Relaxed crystal structures

RbFe2Se3 (Cmcm), relaxed in r2SCAN:
{"group": "Cmcm", "cell": {"a": 9.519, "b": 11.932, "c": 5.736}, "sites": [["Rb", "4c", 0, 0.1659, 0.25], ["Fe", "8e", 0.3578, 0, 0], ["Se", "4c", 0, 0.621, 0.25], ["Se", "8g", 0.2237, 0.8873, 0.25]]}

KFe2S3 (Cmcm), relaxed in r2SCAN:
{"group": "Cmcm", "cell": {"a": 9.017, "b": 11.202, "c": 5.463}, "sites": [["K", "4c", 0, 0.1706, 0.25], ["Fe", "8e", 0.3521, 0, 0], ["S", "4c", 0, 0.6158, 0.25], ["S", "8g", 0.2199, 0.8877, 0.25]]}

BaZn5 (Cmcm), no spin, relaxed in r2SCAN:
{"group": "Cmcm", "cell": {"a": 10.789, "b": 8.288, "c": 5.271}, "sites": [["Ba", "4c", 0, 0.1645, 0.25], ["Zn", "8e", 0.2978, 0, 0], ["Zn", "4c", 0, 0.5801, 0.25], ["Zn", "8g", 0.1942, 0.7717, 0.25]]}

BaPt4Si (Cmcm), relaxed in r2SCAN:
{"group": "Cmcm", "cell": {"a": 9.829, "b": 8.529, "c": 5.664}, "sites": [["Ba", "4c", 0, 0.1491, 0.25], ["Pt", "8e", 0.3303, 0, 0], ["Si", "4c", 0, 0.6156, 0.25], ["Pt", "8g", 0.1888, 0.7807, 0.25]]}

KPt4Ge (Cmcm), relaxed in r2SCAN:
{"group": "Cmcm", "cell": {"a": 9.995, "b": 8.734, "c": 5.48}, "sites": [["K", "4c", 0, 0.1167, 0.25], ["Pt", "8e", 0.3231, 0, 0], ["Ge", "4c", 0, 0.6301, 0.25], ["Pt", "8g", 0.2104, 0.7668, 0.25]]}

KPt4As (Cmcm), relaxed in r2SCAN:
{"group": "Cmcm", "cell": {"a": 10.093, "b": 8.686, "c": 5.485}, "sites": [["K", "4c", 0, 0.1164, 0.25], ["Pt", "8e", 0.3329, 0, 0], ["As", "4c", 0, 0.6449, 0.25], ["Pt", "8g", 0.2106, 0.7733, 0.25]]}

RbPt4Si (Cmcm), no spin, relaxed in r2SCAN:
{"group": "Cmcm", "cell": {"a": 9.932, "b": 8.505, "c": 5.569}, "sites": [["Rb", "4c", 0, 0.1139, 0.25], ["Pt", "8e", 0.3366, 0, 0], ["Si", "4c", 0, 0.6325, 0.25], ["Pt", "8g", 0.2029, 0.7704, 0.25]]}

KAu4Si (Cmcm), relaxed in r2SCAN:
{"group": "Cmcm", "cell": {"a": 10.089, "b": 8.381, "c": 6.267}, "sites": [["K", "4c", 0, 0.1455, 0.25], ["Au", "8e", 0.3471, 0, 0], ["Si", "4c", 0, 0.6342, 0.25], ["Au", "8g", 0.1894, 0.8056, 0.25]]}

KAu4Ga (Cmcm), relaxed in r2SCAN:
{"group": "Cmcm", "cell": {"a": 10.416, "b": 9.064, "c": 5.719}, "sites": [["K", "4c", 0, 0.1491, 0.25], ["Au", "8e", 0.3077, 0, 0], ["Ga", "4c", 0, 0.5966, 0.25], ["Au", "8g", 0.1853, 0.7794, 0.25]]}

CsAu4Ge (Cmcm), no spin, relaxed in r2SCAN:
{"group": "Cmcm", "cell": {"a": 10.69, "b": 8.787, "c": 6.123}, "sites": [["Cs", "4c", 0, 0.1315, 0.25], ["Au", "8e", 0.3346, 0, 0], ["Ge", "4c", 0, 0.6274, 0.25], ["Au", "8g", 0.2002, 0.7907, 0.25]]}

KCo2S3 (Cmcm), relaxed in r2SCAN:
{"group": "Cmcm", "cell": {"a": 8.948, "b": 11.334, "c": 5.238}, "sites": [["K", "4c", 0, 0.1741, 0.25], ["Co", "8e", 0.3496, 0, 0], ["S", "4c", 0, 0.609, 0.25], ["S", "8g", 0.2199, 0.8846, 0.25]]}

KCd4Tl (Cmcm), no spin, relaxed in r2SCAN:
{"group": "Cmcm", "cell": {"a": 12.018, "b": 9.962, "c": 5.773}, "sites": [["K", "4c", 0, 0.1801, 0.25], ["Cd", "8e", 0.2656, 0, 0], ["Tl", "4c", 0, 0.5789, 0.25], ["Cd", "8g", 0.2026, 0.7598, 0.25]]}

NaFe2S3 (P21/m), relaxed in r2SCAN:
{"group": "P2_1/m", "cell": {"a": 6.165, "b": 5.435, "c": 8.61, "beta": 110.56}, "sites": [["Na", "2e", 0.1399, 0.25, 0.404], ["Fe", "4f", 0.3831, 0.001, 0.8378], ["S", "2e", 0.085, 0.25, 0.7183], ["S", "2e", 0.5558, 0.25, 0.3443], ["S", "2e", 0.6944, 0.25, 0.9712]]}
